Relaxed structures from a DFT study of these cases:
- bulk wurtzite Al0.67Sc0.33N; ordered alloy with zigzag chains of the rarer cation, stress-free
- bulk rock-salt TiN; stress-free
- a shorted capacitor of wurtzite Al0.67Sc0.33N (0001) between Ti-ended TiN(111) electrodes; 8 cation planes thick, ordered alloy with zigzag chains of the rarer cation, rock-salt TiN strained to fit the film, abrupt single-domain model

They can include metastable forms, forms that only their symmetry keeps from distorting, and reference structures, such as a clean host or a free molecule. Many lattices were held, and may come from another functional. Learned potentials proposed many of the starting structures, and made any amorphous part.

A periodic stack of film and electrode (16 Al, 38 N, 8 Sc and 16 Ti atoms), relaxed in r2SCAN+rVV10 with its third lattice vector free:
78
Lattice="5.6364 0 0 -2.8182 4.9051 0 2.7599 1.0774 30.4057" pbc="T T T"
N 2.952 1.851 1.741
N 0.136 3.077 1.742
N 2.668 4.916 2.059
Sc -0.846 4.916 2.242
Al 4.7 1.701 2.435
Al 1.882 3.226 2.437
N 4.62 1.812 4.289
N 1.802 3.12 4.291
N -0.755 4.919 4.403
Sc 2.79 4.919 4.774
Al 2.845 1.681 4.902
Al 0.027 3.251 4.902
N 2.916 1.786 6.772
N 0.098 3.149 6.772
N 2.696 4.92 6.932
Sc -0.863 4.92 7.337
Al 4.701 1.693 7.379
Al 1.884 3.242 7.379
N 4.624 1.798 9.254
N 1.805 3.138 9.254
N -0.781 4.92 9.473
Sc 2.756 4.92 9.81
Al 2.85 1.705 9.886
Al 0.032 3.231 9.888
N 2.929 1.807 11.759
N 0.112 3.128 11.762
N 2.678 4.92 11.93
Sc -0.863 4.921 12.265
Al 4.703 1.691 12.386
Al 1.888 3.243 12.387
N 4.636 1.785 14.265
N 1.823 3.146 14.266
N -0.787 4.917 14.381
Sc 2.789 4.921 14.828
Al 2.845 1.669 14.865
Al 0.028 3.258 14.851
N 2.9 1.736 16.74
N 0.094 3.177 16.719
N 2.678 4.923 17.011
Al 4.677 1.75 17.374
Al 1.867 3.194 17.356
Sc 4.755 4.889 17.45
N 4.477 2.564 19.133
N 1.677 2.644 19.174
Ti 0.265 3.52 20.302
Ti 3.108 3.513 20.258
Ti 1.683 1.116 20.43
Ti 4.497 1.093 20.406
N 3.099 1.898 21.591
N 5.898 1.893 21.588
N 1.684 4.32 21.571
N 4.495 4.328 21.583
Ti 1.676 2.712 22.823
Ti 4.497 2.71 22.821
Ti 0.272 5.135 22.844
Ti 3.082 5.139 22.839
N 4.495 1.07 24.108
N 7.315 1.065 24.122
N 3.086 3.52 24.118
N 5.9 3.518 24.124
Ti 3.093 1.879 25.396
Ti 5.897 1.873 25.399
Ti 1.679 4.346 25.407
Ti 4.489 4.335 25.408
N 1.667 2.703 26.623
N 0.267 5.186 26.632
N 4.51 2.696 26.665
N 3.075 5.146 26.653
Ti 7.301 1.076 27.817
Ti 3.075 3.5 27.83
Ti 5.92 3.591 27.837
Ti 4.506 1.064 27.897
N 4.47 4.189 29.448
N 1.659 2.865 29.478
N 4.728 1.083 30.106
Sc 8.299 1.078 30.317
Al 5.548 2.743 30.304
Al 2.721 4.319 30.305

A periodic stack of film and electrode (16 Al, 38 N, 8 Sc and 16 Ti atoms), relaxed in r2SCAN+rVV10 with its third lattice vector free:
78
Lattice="5.6364 0 0 -2.8182 4.9051 0 -1.1978 2.1206 32.007" pbc="T T T"
Al 2.773 1.619 0.087
N 0.124 3.009 1.743
N 2.92 1.776 1.897
N 2.603 4.87 1.911
Sc -0.91 4.819 2.195
Al -0.936 1.633 2.431
Al 1.851 3.206 2.424
N 4.63 1.747 4.3
N 1.792 3.112 4.297
N -0.802 4.868 4.443
Sc 2.77 4.876 4.822
Al 2.829 1.641 4.858
Al 0.013 3.208 4.892
N 2.909 1.753 6.753
N 0.09 3.102 6.774
N 2.681 4.88 6.98
Sc -0.865 4.883 7.288
Al 4.684 1.658 7.367
Al 1.871 3.194 7.367
N 4.606 1.757 9.25
N 1.791 3.095 9.25
N -0.795 4.88 9.45
Al 0.012 3.198 9.848
Sc 2.751 4.879 9.758
Al 2.831 1.656 9.854
N 2.906 1.757 11.73
N 0.088 3.1 11.726
N 2.674 4.881 11.941
Sc -0.866 4.88 12.247
Al 4.681 1.664 12.331
Al 1.862 3.193 12.332
N 4.597 1.775 14.207
N 1.778 3.085 14.208
N -0.783 4.882 14.429
Sc 2.742 4.883 14.678
Al 2.832 1.665 14.825
Al 0.012 3.195 14.827
N 2.905 1.79 16.714
N 0.086 3.071 16.717
N 2.604 4.885 16.788
Sc -0.923 4.884 17.226
Al 4.68 1.627 17.29
Al 1.864 3.234 17.288
Ti 3.297 2.407 19.82
Ti 0.498 2.46 19.823
Ti 1.956 4.871 19.77
Ti -0.898 4.882 20.009
N -0.914 3.227 21.068
N 1.912 3.251 21.057
N -2.328 5.715 21.06
N 0.533 5.702 21.06
Ti -0.904 1.613 22.311
Ti 1.914 1.621 22.305
Ti -2.321 4.064 22.295
Ti 0.513 4.063 22.304
N 0.501 2.43 23.586
N 3.326 2.431 23.587
N -0.906 4.886 23.579
N 1.914 4.889 23.597
Ti 1.911 3.241 24.828
Ti -0.909 3.275 24.897
Ti -2.289 5.7 24.898
Ti 0.468 5.697 24.901
N -2.309 4.054 26.135
N 0.493 4.056 26.118
N -3.729 6.553 26.056
N -0.902 6.53 26.204
Ti 1.909 4.881 27.148
Ti 0.529 2.449 27.345
Ti 3.311 2.459 27.332
N 1.871 3.401 28.528
N -3.603 6.335 28.627
Ti 2.027 4.815 29.843
N 3.275 4.031 31.181
N 0.649 5.181 31.195
Sc 4.346 2.219 31.759
N -2.062 7.013 31.847
Al -1.188 5.363 31.869
